Relaxed structures from a DFT study of an O vacancy in amorphous In-Zn oxide (In:Zn = 1:3)

They can include metastable forms and reference structures, such as a clean host or a free molecule. Learned potentials proposed many of the starting structures, and made any amorphous part.

A periodic cell (In18O80Zn54, charge +2), relaxed in r2SCAN:
152
Lattice="12.4215 0 0 0 12.4215 0 0 0 12.4215" pbc="T T T"
O 5.871 5.294 0.117
Zn 7.405 4.115 0.187
O 10.424 6.566 0.233
O 3.283 7.174 0.231
Zn 4.891 11.157 0.175
Zn 1.35 6.959 0.269
Zn 10.501 4.552 0.548
O 6.051 0.367 0.554
O 1.54 4.733 0.588
In 3.775 4.982 0.628
O 0.954 10.231 0.64
Zn 0.898 2.757 0.666
O 5.458 9.29 0.838
O 11.005 0.025 0.867
In 4.203 1.42 0.972
O 7.732 7.111 1.527
O 8.343 10.771 1.462
In 1.912 11.886 1.514
O 2.082 1.542 1.574
O 11.679 3.331 1.604
O 8.789 4.28 1.627
O 4.564 3.319 1.663
Zn 10.992 7.59 1.704
O 0.475 7.063 1.934
O 8.813 1.244 2.004
Zn 6.239 5.958 2.03
O 3.951 11.796 1.951
Zn 7.258 0.001 2.077
In 4.104 8.172 2.051
In 7.227 9.069 2.087
Zn 10.152 11.082 2.234
Zn 11.259 1.376 2.361
Zn 0.652 9.26 2.412
In 0.451 5.019 2.527
O 4.366 6.123 2.494
O 11.083 9.379 2.476
Zn 8.817 5.9 2.793
Zn 8.457 2.893 2.979
O 2.428 8.668 3.164
O 10.44 6.636 3.346
O 1.18 11.142 3.346
Zn 5.011 2.999 3.438
O 2.194 4.268 3.45
Zn 2.059 2.271 3.483
O 5.679 8.61 3.574
O 10.7 12.24 3.678
Zn 4.515 12.306 3.736
O 0.221 1.689 3.8
O 8.292 8.945 3.849
O 6.496 11.987 3.832
O 7.163 5.743 3.864
O 6.828 2.516 4.007
O 3.764 1.591 4.107
Zn 3.704 5.455 4.164
Zn 2.634 10.295 4.291
In 10.218 8.625 4.39
O 12.189 4.686 4.533
Zn 0.107 12.272 4.512
Zn 9.379 0.633 4.658
O 9.566 2.644 4.662
Zn 6.068 10.223 4.721
Zn 11.538 2.884 4.838
Zn 1.698 7.75 4.799
Zn 6.688 4.275 5.005
In 7.199 7.552 5.049
O 12.215 8.082 5.04
O 4.747 4.138 5.064
O 4.25 10.939 5.108
Zn 11.217 6.232 5.195
Zn 6.63 0.969 5.263
Zn 1.553 4.475 5.355
O 2.566 6.268 5.689
O 9.274 7.002 5.83
Zn 3.926 2.533 5.912
O 2.067 9.34 5.998
O 10.346 9.926 6.038
O 8.303 0.361 6.182
O 7.108 9.525 6.247
O 2.106 2.936 6.255
In 12.406 9.707 6.428
O 0.324 11.803 6.368
O 5.745 6.873 6.578
O 5.357 1.472 6.75
O 11.249 2.476 6.788
In 9.182 2.917 6.785
O 7.319 3.879 6.777
Zn 3.578 10.318 6.796
Zn 3.822 7.306 7.015
In 8.737 10.813 6.967
O 11.825 5.967 7.083
Zn 11.569 0.627 7.34
Zn 6.592 5.479 7.696
Zn 1.232 5.981 7.667
In 9.741 6.559 7.809
Zn 11.691 4.101 7.854
O 4.535 9.035 7.908
Zn 1.72 2.519 8.063
In 6.518 8.469 8.055
Zn 4.387 0.577 8.303
In 6.515 2.455 8.256
O 9.816 4.473 8.267
O 3.216 11.489 8.342
O 10.258 11.841 8.281
Zn 1.292 11.687 8.36
O 7.75 6.847 8.538
O 2.513 7.07 8.503
O 0.326 9.808 8.501
O 0.58 1.056 8.617
O 8.546 2.153 8.681
O 0.977 4.272 8.709
O 7.91 10.007 8.835
O 3.377 2.102 9.016
O 5.873 4.277 9.172
O 6.07 0.7 9.407
O 10.524 7.636 9.393
Zn 1.08 8.293 9.41
Zn 9.306 0.557 9.502
Zn 4.016 10.073 9.517
Zn 11.303 10.685 9.518
Zn 9.143 8.822 9.936
Zn 6.902 11.39 9.871
Zn 4.235 3.588 10.024
In 9.398 3.622 10.193
O 5.469 7.365 10.157
O 2.6 9.104 10.434
Zn 12.311 1.192 10.452
Zn 6.483 5.733 10.522
In 3.421 7.078 10.487
O 0.296 11.664 10.621
O 10.457 1.718 10.704
O 5.438 10.479 10.749
Zn 2.861 1.306 10.771
In 1.033 4.535 10.798
Zn 11.173 6.557 10.835
O 0.763 6.814 10.813
O 3.205 4.984 10.853
O 8.351 12.132 11.045
O 11.225 4.531 11.058
O 8.29 5.26 11.101
O 10.44 10.008 11.129
O 1.225 2.404 11.215
Zn 6.328 1.404 11.286
Zn 1.865 10.64 11.281
O 4.52 2.246 11.471
Zn 6.029 8.704 11.451
O 7.981 8.662 11.516
O 7.928 2.545 11.605
O 3.03 12.111 11.885
Zn 8.744 10.445 12.009
Zn 8.547 6.9 12.19
Zn 11.729 10.957 12.245
In 9.311 1.096 12.405

A periodic cell (In18O80Zn54, charge +2), relaxed in HSE06:
152
Lattice="12.4215 0 0 0 12.4215 0 0 0 12.4215" pbc="T T T"
O 5.871 5.252 0.14
Zn 7.436 4.108 0.195
O 10.425 6.578 0.237
O 3.283 7.163 0.238
Zn 4.895 11.156 0.166
Zn 1.356 6.929 0.282
O 6.043 0.37 0.55
Zn 10.509 4.565 0.551
O 1.555 4.723 0.586
In 3.779 4.974 0.632
O 0.951 10.253 0.643
Zn 0.904 2.756 0.663
O 5.447 9.285 0.843
O 10.98 0.022 0.864
In 4.199 1.415 0.963
O 7.716 7.112 1.518
O 8.332 10.753 1.465
In 1.93 11.883 1.508
O 2.073 1.526 1.563
O 11.692 3.347 1.606
O 8.798 4.285 1.641
O 4.518 3.301 1.673
Zn 11.01 7.574 1.729
O 0.475 7.022 1.944
O 3.953 11.819 1.946
O 8.806 1.249 1.979
Zn 6.235 5.955 2.04
In 4.101 8.167 2.049
In 7.22 9.057 2.084
Zn 7.256 12.418 2.069
Zn 10.14 11.078 2.243
Zn 11.25 1.366 2.359
Zn 0.649 9.291 2.415
In 0.463 4.997 2.53
O 4.363 6.128 2.485
O 11.086 9.379 2.489
Zn 8.809 5.915 2.789
Zn 8.462 2.883 2.981
O 2.425 8.666 3.152
O 1.197 11.157 3.338
Zn 5.009 2.979 3.438
O 10.422 6.655 3.366
Zn 2.061 2.262 3.469
O 2.19 4.26 3.451
O 5.684 8.605 3.559
O 10.689 12.245 3.68
Zn 4.51 12.301 3.739
O 0.211 1.694 3.797
O 8.294 8.917 3.835
O 6.489 11.994 3.828
O 7.165 5.747 3.872
O 6.831 2.519 4.008
O 3.758 1.583 4.118
Zn 3.704 5.455 4.155
Zn 2.63 10.284 4.29
In 10.212 8.623 4.395
O 12.191 4.692 4.529
Zn 0.106 12.273 4.495
Zn 9.384 0.645 4.678
O 9.563 2.647 4.682
Zn 6.072 10.22 4.703
Zn 11.54 2.893 4.844
Zn 1.691 7.763 4.808
O 4.747 4.138 5.046
Zn 6.681 4.272 5.009
In 7.21 7.546 5.043
O 12.207 8.095 5.053
O 4.252 10.922 5.097
Zn 11.228 6.24 5.201
Zn 6.633 0.968 5.268
Zn 1.559 4.485 5.348
O 2.575 6.278 5.676
O 9.28 7.005 5.846
Zn 3.924 2.546 5.906
O 2.05 9.359 5.995
O 10.34 9.922 6.035
O 8.292 0.319 6.175
O 7.122 9.519 6.224
O 2.111 2.965 6.277
In 12.392 9.712 6.429
O 0.303 11.803 6.356
O 5.763 6.867 6.569
O 5.365 1.495 6.757
O 11.238 2.489 6.797
In 9.191 2.962 6.794
O 7.329 3.894 6.781
Zn 3.591 10.298 6.786
Zn 3.838 7.276 7.021
In 8.742 10.807 6.962
O 11.835 5.967 7.092
Zn 11.562 0.633 7.346
Zn 6.609 5.49 7.72
Zn 1.233 5.971 7.708
In 9.744 6.568 7.813
Zn 11.688 4.112 7.861
O 4.555 9.019 7.899
In 6.536 8.48 8.011
Zn 1.724 2.525 8.075
In 6.526 2.463 8.249
Zn 4.399 0.586 8.307
O 9.814 4.49 8.28
O 3.236 11.484 8.323
Zn 1.313 11.693 8.293
O 10.251 11.848 8.283
O 7.756 6.881 8.523
O 2.522 7.066 8.514
O 0.328 9.813 8.489
O 0.585 1.046 8.607
O 8.55 2.174 8.666
O 0.968 4.269 8.734
O 7.905 10.014 8.809
O 3.374 2.093 9.025
O 5.871 4.264 9.171
O 6.087 0.714 9.399
O 10.511 7.628 9.396
Zn 1.104 8.309 9.406
Zn 9.298 0.574 9.496
Zn 4.021 10.056 9.503
Zn 11.315 10.701 9.515
Zn 9.132 8.823 9.931
Zn 6.9 11.39 9.869
Zn 4.229 3.581 10.026
In 9.397 3.63 10.198
O 5.447 7.334 10.196
Zn 12.307 1.193 10.438
O 2.607 9.106 10.44
In 3.411 7.07 10.504
Zn 6.443 5.698 10.567
O 0.291 11.671 10.63
O 10.45 1.727 10.702
O 5.441 10.471 10.738
Zn 2.852 1.31 10.781
In 1.035 4.534 10.81
Zn 11.183 6.562 10.842
O 0.771 6.804 10.818
O 3.204 4.981 10.861
O 8.352 12.132 11.042
O 11.222 4.531 11.06
O 8.281 5.256 11.101
O 10.436 10.016 11.117
O 1.214 2.408 11.211
Zn 6.326 1.409 11.285
Zn 1.858 10.646 11.281
Zn 6.027 8.701 11.448
O 4.514 2.241 11.476
O 7.978 8.662 11.511
O 7.939 2.542 11.597
O 3.036 12.104 11.885
Zn 8.744 10.441 12.008
Zn 8.551 6.903 12.19
Zn 11.724 10.97 12.236
In 9.306 1.091 12.39

A periodic cell (In18O80Zn54, charge +2), relaxed in r2SCAN:
152
Lattice="12.4215 0 0 0 12.4215 0 0 0 12.4215" pbc="T T T"
Zn 7.348 4.139 0.129
O 5.856 5.311 0.214
O 10.4 6.551 0.24
O 3.273 7.171 0.231
Zn 4.881 11.149 0.178
Zn 1.339 6.953 0.268
Zn 10.483 4.534 0.547
O 6.034 0.363 0.551
O 1.528 4.73 0.586
In 3.774 4.985 0.637
O 0.943 10.226 0.637
Zn 0.889 2.754 0.657
O 5.443 9.285 0.845
O 10.996 0.016 0.86
In 4.173 1.403 0.948
O 8.328 10.774 1.459
In 1.891 11.873 1.528
O 2.048 1.523 1.573
O 11.67 3.318 1.603
O 8.766 4.278 1.599
O 7.728 7.127 1.554
O 4.47 3.29 1.675
Zn 10.972 7.574 1.709
O 0.457 7.053 1.935
O 3.932 11.783 1.948
O 8.801 1.226 2
Zn 7.235 0 2.076
Zn 6.221 5.95 2.061
In 4.092 8.16 2.056
In 7.214 9.078 2.096
Zn 10.139 11.075 2.227
Zn 11.264 1.361 2.354
Zn 0.632 9.25 2.409
In 0.447 5.007 2.521
O 4.331 6.125 2.53
O 11.066 9.37 2.47
Zn 8.807 5.884 2.778
Zn 8.441 2.889 2.942
O 2.408 8.658 3.161
Zn 4.973 2.983 3.431
O 10.408 6.648 3.365
O 1.162 11.123 3.358
Zn 2.044 2.26 3.477
O 2.174 4.255 3.465
O 5.666 8.61 3.579
O 10.691 12.227 3.674
Zn 4.494 12.298 3.73
O 0.207 1.674 3.806
O 6.475 11.976 3.828
O 7.158 5.74 3.867
O 8.273 8.982 3.866
O 6.803 2.484 3.959
O 3.739 1.575 4.12
Zn 3.684 5.442 4.195
Zn 2.618 10.272 4.299
In 10.199 8.632 4.392
O 12.159 4.682 4.522
Zn 0.091 12.259 4.521
Zn 9.354 0.629 4.627
O 9.539 2.638 4.64
Zn 6.05 10.222 4.728
Zn 11.508 2.879 4.816
Zn 1.672 7.729 4.778
Zn 6.698 4.229 4.946
In 7.178 7.56 5.033
O 12.198 8.079 5.037
O 4.75 4.125 5.072
O 4.229 10.935 5.107
Zn 11.196 6.232 5.197
Zn 6.611 0.959 5.253
Zn 1.514 4.453 5.356
O 2.518 6.254 5.704
O 9.228 7.011 5.846
Zn 3.911 2.523 5.916
O 2.073 9.299 6.013
O 10.341 9.921 6.046
O 8.293 0.359 6.169
O 2.094 2.931 6.264
O 7.086 9.523 6.258
In 12.403 9.686 6.437
O 0.323 11.781 6.375
O 5.678 6.905 6.531
O 5.343 1.452 6.742
O 7.307 3.833 6.729
O 11.236 2.462 6.77
In 9.168 2.878 6.774
Zn 3.554 10.345 6.8
Zn 3.748 7.366 6.998
In 8.723 10.804 6.961
O 11.794 5.961 7.08
Zn 11.565 0.616 7.33
Zn 6.456 5.427 7.52
Zn 1.215 5.976 7.654
Zn 11.676 4.09 7.836
In 9.687 6.52 7.809
O 4.51 9.052 7.904
In 6.483 8.453 8.049
Zn 1.712 2.522 8.072
In 6.503 2.438 8.242
Zn 4.37 0.577 8.308
O 9.797 4.442 8.259
O 10.244 11.833 8.275
O 3.195 11.493 8.358
Zn 1.27 11.679 8.388
O 7.646 6.74 8.504
O 2.49 7.064 8.517
O 0.312 9.785 8.511
O 0.564 1.057 8.614
O 8.531 2.134 8.677
O 0.955 4.273 8.704
O 7.892 9.981 8.831
O 3.378 2.116 9.012
O 5.85 4.282 9.095
O 6.059 0.687 9.402
O 10.448 7.592 9.397
Zn 1.079 8.28 9.43
Zn 9.291 0.541 9.5
Zn 4.005 10.071 9.523
Zn 11.295 10.685 9.51
Zn 9.142 8.845 9.947
Zn 6.886 11.375 9.866
Zn 4.253 3.61 10.025
O 5.479 7.392 10.128
In 9.398 3.598 10.19
Zn 6.679 5.849 10.202
O 2.6 9.095 10.449
Zn 12.306 1.19 10.452
In 3.441 7.067 10.488
O 0.298 11.657 10.609
O 10.447 1.697 10.702
Zn 2.861 1.32 10.758
In 1.024 4.54 10.792
Zn 11.141 6.54 10.84
O 0.725 6.81 10.821
O 5.427 10.472 10.756
O 3.194 4.985 10.852
O 8.332 12.126 11.044
O 11.21 4.513 11.06
O 8.288 5.264 11.078
O 10.427 10.014 11.121
O 1.22 2.406 11.206
Zn 6.325 1.395 11.282
Zn 1.87 10.64 11.287
O 4.528 2.255 11.46
Zn 6.02 8.697 11.466
O 7.972 8.651 11.518
O 7.923 2.55 11.598
O 3.025 12.126 11.882
Zn 8.726 10.441 12.012
Zn 8.515 6.887 12.218
Zn 11.723 10.955 12.235
In 9.298 1.09 12.404

A periodic cell (In18O80Zn54, charge +2), relaxed in HSE06:
152
Lattice="12.4215 0 0 0 12.4215 0 0 0 12.4215" pbc="T T T"
Zn 7.372 4.141 0.133
O 5.855 5.278 0.24
O 10.403 6.562 0.248
O 3.274 7.163 0.235
Zn 4.885 11.15 0.17
Zn 1.347 6.922 0.281
O 6.027 0.368 0.546
Zn 10.489 4.545 0.552
O 1.545 4.721 0.583
In 3.784 4.979 0.639
O 0.941 10.249 0.639
Zn 0.897 2.756 0.653
O 10.971 0.014 0.857
In 4.171 1.4 0.939
O 5.433 9.283 0.854
O 8.318 10.756 1.465
In 1.909 11.873 1.519
O 2.041 1.51 1.56
O 11.683 3.334 1.605
O 8.774 4.283 1.611
O 7.715 7.131 1.551
O 4.429 3.275 1.682
Zn 10.992 7.557 1.74
O 0.459 7.012 1.946
O 3.934 11.808 1.941
O 8.795 1.23 1.972
Zn 6.217 5.951 2.069
In 4.088 8.157 2.055
In 7.206 9.068 2.097
Zn 7.233 12.418 2.068
Zn 10.127 11.071 2.238
Zn 11.255 1.351 2.353
Zn 0.63 9.283 2.411
In 0.461 4.985 2.524
O 4.326 6.134 2.523
O 11.069 9.37 2.485
Zn 8.799 5.897 2.776
Zn 8.447 2.877 2.94
O 2.405 8.659 3.15
O 1.18 11.142 3.346
Zn 4.97 2.962 3.428
O 10.387 6.666 3.389
Zn 2.046 2.251 3.462
O 2.172 4.246 3.467
O 5.671 8.604 3.568
O 10.68 12.232 3.677
Zn 4.49 12.291 3.732
O 0.198 1.68 3.802
O 6.468 11.979 3.823
O 7.16 5.745 3.875
O 8.273 8.96 3.858
O 6.805 2.482 3.953
O 3.732 1.567 4.128
Zn 3.685 5.442 4.185
Zn 2.612 10.265 4.298
In 10.191 8.629 4.399
O 12.162 4.687 4.519
Zn 0.09 12.261 4.504
Zn 9.361 0.635 4.654
O 9.537 2.636 4.66
Zn 6.053 10.217 4.716
Zn 11.51 2.887 4.822
Zn 1.664 7.745 4.789
Zn 6.694 4.222 4.939
In 7.185 7.555 5.027
O 4.751 4.123 5.052
O 12.187 8.09 5.054
O 4.23 10.919 5.097
Zn 11.207 6.239 5.206
Zn 6.614 0.956 5.256
Zn 1.521 4.463 5.35
O 2.527 6.265 5.692
Zn 3.909 2.534 5.907
O 9.223 7.013 5.87
O 2.048 9.324 6.007
O 10.331 9.915 6.046
O 8.279 0.311 6.163
O 7.093 9.511 6.245
O 2.1 2.959 6.284
In 12.385 9.691 6.44
O 0.299 11.781 6.364
O 5.694 6.896 6.523
O 5.35 1.47 6.747
O 7.316 3.839 6.723
O 11.225 2.474 6.779
In 9.178 2.922 6.782
Zn 3.567 10.319 6.79
Zn 3.765 7.329 7.007
In 8.722 10.792 6.958
O 11.8 5.961 7.091
Zn 11.555 0.621 7.339
Zn 6.47 5.426 7.526
Zn 1.212 5.969 7.693
Zn 11.672 4.101 7.846
In 9.682 6.525 7.817
O 4.525 9.03 7.895
In 6.495 8.453 8.018
Zn 1.718 2.528 8.085
In 6.514 2.441 8.232
Zn 4.382 0.585 8.31
O 9.793 4.457 8.273
O 3.216 11.486 8.337
Zn 1.293 11.687 8.316
O 10.235 11.837 8.277
O 7.637 6.753 8.506
O 2.498 7.059 8.529
O 0.314 9.79 8.5
O 0.571 1.047 8.603
O 8.535 2.153 8.659
O 0.945 4.27 8.727
O 7.885 9.979 8.811
O 3.379 2.11 9.019
O 5.853 4.267 9.087
O 6.077 0.699 9.394
O 10.426 7.58 9.404
Zn 1.1 8.294 9.43
Zn 9.282 0.557 9.494
Zn 4.01 10.053 9.51
Zn 11.308 10.703 9.508
Zn 9.136 8.852 9.95
Zn 6.883 11.373 9.865
Zn 4.254 3.608 10.027
In 9.398 3.605 10.197
Zn 6.675 5.848 10.198
O 5.46 7.376 10.156
Zn 12.304 1.192 10.437
In 3.436 7.061 10.505
O 2.606 9.097 10.455
O 0.292 11.665 10.618
O 10.441 1.705 10.697
O 5.428 10.467 10.746
Zn 2.855 1.328 10.768
In 1.028 4.541 10.803
Zn 11.148 6.542 10.848
O 0.73 6.801 10.826
O 3.194 4.985 10.856
O 8.332 12.126 11.04
O 11.207 4.512 11.063
O 8.286 5.266 11.077
O 10.421 10.024 11.111
O 1.209 2.412 11.2
Zn 6.324 1.402 11.28
Zn 1.863 10.649 11.285
O 4.525 2.252 11.465
Zn 6.018 8.697 11.467
O 7.969 8.653 11.518
O 7.934 2.551 11.588
O 3.03 12.123 11.88
Zn 8.726 10.44 12.015
Zn 8.523 6.894 12.225
Zn 11.72 10.97 12.228
In 9.293 1.087 12.387

A periodic cell (In18O80Zn54, charge +2), relaxed in r2SCAN:
152
Lattice="12.4215 0 0 0 12.4215 0 0 0 12.4215" pbc="T T T"
In 9.331 1.071 0.002
Zn 7.35 4.159 0.093
Zn 4.928 11.157 0.211
O 10.376 6.557 0.256
Zn 1.4 6.973 0.315
O 3.332 7.164 0.277
O 5.863 5.269 0.352
O 6.065 0.379 0.575
Zn 10.521 4.54 0.581
O 1.571 4.727 0.648
Zn 0.922 2.756 0.703
In 3.8 4.975 0.705
O 1.01 10.255 0.688
O 11.068 0.047 0.882
O 5.474 9.288 0.855
In 4.216 1.421 1
O 8.373 10.766 1.44
O 2.082 1.535 1.63
O 11.708 3.331 1.647
O 8.791 4.289 1.595
O 7.739 7.12 1.554
In 1.943 11.888 1.599
Zn 10.999 7.597 1.697
O 4.429 3.287 1.807
O 8.817 1.202 2.014
O 0.484 7.067 1.961
O 3.985 11.826 2.012
Zn 6.249 5.941 2.136
In 4.149 8.15 2.09
In 7.261 9.077 2.095
Zn 7.265 12.393 2.091
Zn 10.172 11.09 2.223
Zn 11.348 1.362 2.374
Zn 0.67 9.262 2.437
O 11.11 9.386 2.479
In 0.498 5.022 2.561
O 4.357 6.123 2.629
Zn 8.857 5.916 2.75
Zn 8.5 2.879 2.913
O 2.451 8.65 3.183
O 10.459 6.66 3.36
O 1.22 11.106 3.418
Zn 2.092 2.292 3.517
Zn 5.029 3.013 3.534
O 2.231 4.28 3.551
O 5.713 8.631 3.59
O 10.734 12.236 3.68
O 0.264 1.675 3.85
Zn 4.527 12.353 3.79
O 7.228 5.754 3.899
O 8.331 8.95 3.856
O 6.507 11.993 3.86
O 6.837 2.478 3.967
O 3.789 1.641 4.219
Zn 3.744 5.445 4.305
Zn 2.677 10.228 4.342
In 10.257 8.653 4.401
O 12.181 4.675 4.537
Zn 9.398 0.635 4.639
O 9.559 2.652 4.644
Zn 0.123 12.25 4.553
Zn 6.067 10.232 4.739
Zn 11.528 2.872 4.828
Zn 1.686 7.699 4.755
Zn 6.934 4.188 4.911
In 7.245 7.568 5.075
O 12.245 8.097 5.067
O 4.25 10.974 5.14
Zn 11.208 6.227 5.197
Zn 6.659 0.952 5.303
O 4.886 4.237 5.353
Zn 1.511 4.472 5.414
O 2.534 6.268 5.746
O 9.299 6.998 5.852
Zn 3.946 2.521 6.018
O 2.188 9.22 6.089
O 10.389 9.921 6.072
O 8.35 0.369 6.191
O 7.13 9.523 6.235
O 2.154 2.995 6.351
O 0.384 11.759 6.388
In 0.044 9.681 6.484
O 5.666 6.967 6.563
O 7.346 3.814 6.741
O 5.384 1.438 6.795
O 11.269 2.439 6.783
In 9.211 2.879 6.806
Zn 3.538 10.511 6.847
Zn 3.595 7.628 6.984
In 8.77 10.806 6.992
Zn 5.706 5.122 7.065
O 11.854 5.934 7.069
Zn 11.626 0.578 7.353
Zn 1.254 5.972 7.705
Zn 11.718 4.071 7.848
In 9.782 6.533 7.814
O 4.515 9.169 7.904
In 6.451 8.487 8.013
Zn 1.729 2.526 8.136
In 6.566 2.455 8.267
O 9.844 4.454 8.281
O 10.304 11.804 8.317
Zn 4.404 0.603 8.397
O 3.19 11.548 8.451
O 2.491 7.098 8.567
O 0.338 9.775 8.556
Zn 1.256 11.666 8.62
O 0.576 1.076 8.655
O 8.582 2.135 8.715
O 7.889 7.12 8.667
O 0.971 4.282 8.761
O 7.872 10.055 8.82
O 5.738 4.343 8.916
O 3.399 2.136 9.075
O 10.57 7.646 9.396
Zn 9.355 0.53 9.524
O 6.093 0.738 9.463
Zn 1.086 8.279 9.506
Zn 4.029 10.093 9.569
Zn 11.252 10.556 9.564
Zn 6.796 5.894 9.837
Zn 8.938 8.598 9.809
Zn 6.922 11.406 9.906
Zn 4.268 3.646 10.05
O 5.508 7.396 10.089
In 9.446 3.606 10.217
Zn 12.334 1.189 10.498
In 3.491 7.065 10.517
O 2.639 9.096 10.502
O 0.374 11.648 10.61
O 10.485 1.707 10.737
Zn 2.898 1.354 10.828
In 1.039 4.557 10.845
O 5.461 10.49 10.787
O 3.209 4.998 10.9
Zn 11.162 6.598 10.882
O 0.753 6.814 10.893
O 8.226 5.261 10.996
O 11.229 4.54 11.102
O 8.404 12.103 11.065
O 10.536 9.953 11.229
Zn 6.351 1.432 11.329
O 1.243 2.416 11.254
Zn 1.941 10.647 11.359
O 4.564 2.327 11.526
O 7.984 8.628 11.513
Zn 6.036 8.688 11.46
O 7.965 2.557 11.621
O 3.083 12.155 11.939
Zn 8.81 10.372 11.975
Zn 8.477 6.841 12.201
Zn 11.789 10.967 12.266

A periodic cell (In18O80Zn54, charge +2), relaxed in HSE06:
152
Lattice="12.4215 0 0 0 12.4215 0 0 0 12.4215" pbc="T T T"
Zn 7.376 4.163 0.101
Zn 4.936 11.161 0.205
O 10.383 6.565 0.267
Zn 1.408 6.939 0.327
O 3.335 7.154 0.281
O 5.864 5.239 0.371
O 6.063 0.384 0.57
Zn 10.529 4.55 0.585
O 1.589 4.723 0.646
Zn 0.932 2.761 0.7
In 3.812 4.973 0.707
O 1.014 10.284 0.691
O 11.05 0.053 0.874
O 5.465 9.287 0.865
In 4.222 1.423 0.993
O 8.364 10.748 1.444
O 2.081 1.528 1.619
O 8.802 4.294 1.605
O 7.726 7.126 1.552
In 1.968 11.893 1.594
O 11.726 3.349 1.652
Zn 11.022 7.583 1.726
O 4.405 3.276 1.807
O 8.814 1.204 1.985
O 0.489 7.028 1.974
O 3.993 11.854 2.008
Zn 6.247 5.943 2.141
In 4.146 8.148 2.09
In 7.253 9.07 2.1
Zn 7.265 12.39 2.086
Zn 10.164 11.09 2.226
Zn 11.341 1.356 2.371
Zn 0.67 9.299 2.44
O 11.116 9.389 2.493
In 0.516 5.001 2.566
O 4.356 6.132 2.621
Zn 8.851 5.929 2.75
Zn 8.506 2.866 2.907
O 2.447 8.654 3.171
O 10.44 6.682 3.384
O 1.241 11.127 3.406
Zn 2.095 2.287 3.506
Zn 5.024 2.995 3.529
O 2.235 4.275 3.553
O 5.714 8.624 3.578
O 10.723 12.244 3.679
O 0.255 1.684 3.844
Zn 4.523 12.344 3.797
O 7.231 5.756 3.906
O 8.331 8.928 3.85
O 6.5 11.992 3.857
O 6.838 2.475 3.956
O 3.785 1.634 4.225
Zn 3.752 5.452 4.3
Zn 2.671 10.221 4.346
In 10.251 8.654 4.405
O 12.188 4.685 4.536
Zn 0.123 12.253 4.532
Zn 9.407 0.644 4.663
O 9.555 2.653 4.661
Zn 6.066 10.223 4.73
Zn 11.53 2.884 4.834
Zn 1.673 7.715 4.76
Zn 6.931 4.178 4.901
In 7.257 7.56 5.071
O 12.234 8.113 5.08
O 4.249 10.96 5.138
Zn 11.216 6.237 5.206
Zn 6.663 0.947 5.304
O 4.894 4.236 5.336
Zn 1.523 4.488 5.409
O 2.545 6.283 5.729
O 9.295 6.994 5.871
Zn 3.945 2.531 6.008
O 2.166 9.235 6.086
O 10.377 9.91 6.075
O 8.338 0.322 6.184
O 7.135 9.506 6.221
O 2.162 3.025 6.368
O 0.355 11.757 6.37
In 0.028 9.691 6.487
O 5.681 6.956 6.552
O 7.351 3.81 6.732
O 5.387 1.451 6.799
O 11.255 2.45 6.79
In 9.218 2.92 6.815
Zn 3.539 10.489 6.845
Zn 3.594 7.604 6.988
In 8.766 10.792 6.987
Zn 5.719 5.113 7.059
O 11.854 5.933 7.083
Zn 11.618 0.579 7.355
Zn 1.24 5.968 7.75
In 9.771 6.534 7.82
Zn 11.71 4.079 7.858
O 4.523 9.146 7.896
In 6.455 8.482 7.979
Zn 1.735 2.532 8.144
In 6.573 2.453 8.256
O 9.835 4.466 8.293
O 10.293 11.805 8.317
Zn 4.411 0.609 8.401
O 3.204 11.54 8.443
O 0.334 9.774 8.549
O 0.577 1.073 8.641
O 2.492 7.094 8.58
Zn 1.267 11.668 8.614
O 8.581 2.153 8.699
O 7.866 7.117 8.655
O 0.959 4.277 8.782
O 7.86 10.052 8.796
O 5.743 4.324 8.908
O 3.397 2.129 9.083
O 10.538 7.631 9.4
Zn 9.346 0.544 9.514
O 6.108 0.746 9.454
Zn 1.106 8.293 9.512
Zn 4.037 10.074 9.558
Zn 11.254 10.566 9.562
Zn 6.787 5.894 9.844
Zn 8.903 8.583 9.795
Zn 6.921 11.4 9.905
Zn 4.267 3.643 10.05
O 5.49 7.382 10.116
In 9.442 3.611 10.223
Zn 12.329 1.198 10.479
In 3.487 7.057 10.531
O 2.648 9.095 10.511
O 0.388 11.654 10.599
O 10.477 1.712 10.73
Zn 2.892 1.364 10.841
O 5.461 10.485 10.781
In 1.04 4.558 10.854
O 3.207 4.997 10.901
Zn 11.166 6.598 10.888
O 0.754 6.805 10.897
O 8.228 5.264 10.996
O 11.225 4.536 11.102
O 8.406 12.101 11.059
O 10.547 9.972 11.232
Zn 6.352 1.437 11.324
O 1.232 2.423 11.251
Zn 1.946 10.651 11.366
O 4.562 2.322 11.529
O 7.983 8.628 11.51
Zn 6.035 8.689 11.465
O 7.975 2.558 11.612
O 3.09 12.154 11.943
Zn 8.819 10.367 11.975
Zn 8.49 6.849 12.21
Zn 11.798 10.993 12.255
In 9.325 1.066 12.405
